Relaxed structures from a DFT study of the aqueous cleavage of the Si-O bond of SiF3-OSi(OH)3 (a cluster model of SiO2) by acid hydrolysis with H3O⁺; 3 further explicit waters

They can include metastable forms and fragments. Learned potentials proposed many of the starting structures.

The reactants' complex (3 F, 12 H, 8 O and 2 Si atoms, charge +1, singlet), relaxed in B3LYP-D4 in a continuum of water:
25
pbc="F F F"
O 2.533 1.685 1.693
Si 1.455 0.671 1.02
O 2.128 -0.675 0.366
O 0.394 0.365 2.195
O 0.741 1.368 -0.274
Si 0.408 2.126 -1.615
F 1.751 2.685 -2.264
F -0.235 1.212 -2.735
F -0.503 3.405 -1.411
O 0.645 -1.762 -1.694
O -1.608 -1.383 -0.582
O -2.161 1.133 -0.623
O -1.214 -1.821 1.977
H 3.245 2.061 1.152
H 2.616 -1.294 0.931
H -0.195 -0.427 2.144
H 0.822 -2.704 -1.848
H 1.293 -1.476 -1.01
H -1.838 -0.388 -0.623
H -0.7 -1.543 -1.058
H -1.482 -1.61 0.394
H -2.327 1.463 0.275
H -2.958 1.361 -1.13
H -0.785 -2.663 2.205
H -2.024 -1.789 2.514

The products' complex (3 F, 12 H, 8 O and 2 Si atoms, charge +1, singlet), relaxed in B3LYP-D4 in a continuum of water:
25
pbc="F F F"
O -0.51 0.451 -2.258
Si -0.256 -1.072 -1.692
O 1.334 -1.374 -1.379
O -0.832 -2.082 -2.828
O -0.924 -1.171 -0.226
Si 1.127 -1.301 2.217
F 2.043 -1.385 3.511
F 0.663 -2.782 1.894
F -0.148 -0.476 2.672
O -0.694 2.342 -0.43
O 1.952 -0.606 1.043
O -2.417 0.852 0.855
O 1.571 2.206 0.674
H -0.412 0.661 -3.201
H 1.981 -1.488 -2.092
H -0.645 -3.033 -2.783
H -0.606 1.736 -1.226
H 1.611 2.632 1.546
H 0.227 2.307 0.065
H 1.785 1.262 0.832
H 1.828 -0.898 0.09
H -1.544 -0.49 0.13
H -3.345 0.986 0.602
H -2.407 0.841 1.827
H -1.381 1.884 0.155

An intermediate (3 F, 12 H, 8 O and 2 Si atoms, charge +1, singlet), relaxed in B3LYP-D4 in a continuum of water:
25
pbc="F F F"
O 1.49 2.204 2.258
Si 0.542 1.246 1.351
O -0.135 -0.006 2.161
O -0.687 2.172 0.793
O 1.373 0.522 0.171
Si 1.787 0.253 -1.374
F 0.628 -0.146 -2.447
F 1.788 1.838 -1.845
F 3.312 0.021 -1.847
O -0.333 -2.176 0.513
O 1.839 -1.6 -0.889
O -2.824 0.95 -0.43
O -1.812 -1.129 -1.333
H 2.35 1.884 2.573
H -0.714 0.155 2.922
H -0.514 3.06 0.443
H -0.519 -3.058 0.872
H -1.134 -0.84 -1.978
H -0.326 -1.541 1.27
H 1.052 -1.932 -0.358
H 2.027 -2.251 -1.587
H -3.512 0.767 0.23
H -2.115 1.447 0.046
H -1.302 -1.598 -0.585
H -2.262 -0.242 -0.93

An intermediate (3 F, 12 H, 8 O and 2 Si atoms, charge +1, singlet), relaxed in B3LYP-D4 in a continuum of water:
25
pbc="F F F"
O 1.352 1.546 1.229
Si 0.035 1.963 0.33
O -0.073 3.581 0.379
O -1.333 1.238 0.907
O 0.296 1.327 -1.112
Si 0.012 0.266 -2.343
F 1.191 -0.844 -1.707
F -1.138 1.253 -3.08
F 0.954 0.384 -3.668
O 0.354 -2.491 1.694
O 2.13 -0.897 0.667
O -1.129 -0.948 -2.087
O -1.637 -1.339 0.429
H 1.483 1.899 2.123
H -0.828 4.034 -0.029
H -1.774 1.589 1.697
H 1.924 0.037 0.994
H 0.253 -2.461 2.662
H 1.494 -1.536 1.139
H -2.002 -0.742 -2.46
H 1.853 -0.908 -0.301
H 0.502 -3.428 1.473
H -0.893 -1.831 0.909
H -1.598 -0.374 0.724
H -1.429 -1.317 -0.571

An intermediate (3 F, 12 H, 8 O and 2 Si atoms, charge +1, singlet), relaxed in B3LYP-D4 in a continuum of water:
25
pbc="F F F"
O -1.281 -0.935 -2.147
Si 0.157 -1.193 -1.453
O 1.195 -0.022 -1.928
O 0.635 -2.706 -1.758
O 0.004 -0.895 0.191
Si 1.251 -1.074 1.62
F 2.35 -1.296 2.834
F 0.1 -1.914 2.376
F 2.176 -1.837 0.529
O 0.927 2.158 -0.371
O 1.242 0.577 1.708
O -2.194 0.192 0.867
O -1.539 2.542 -0.46
H -1.97 -1.617 -2.143
H 1.54 0.001 -2.835
H 1.45 -3.052 -1.363
H 1.112 1.496 -1.094
H -1.907 1.773 0.035
H 1.071 1.64 0.482
H -1.827 3.334 0.021
H 1.789 0.959 2.414
H -0.902 -0.486 0.486
H -2.978 -0.302 0.572
H -2.29 0.286 1.83
H -0.111 2.372 -0.414
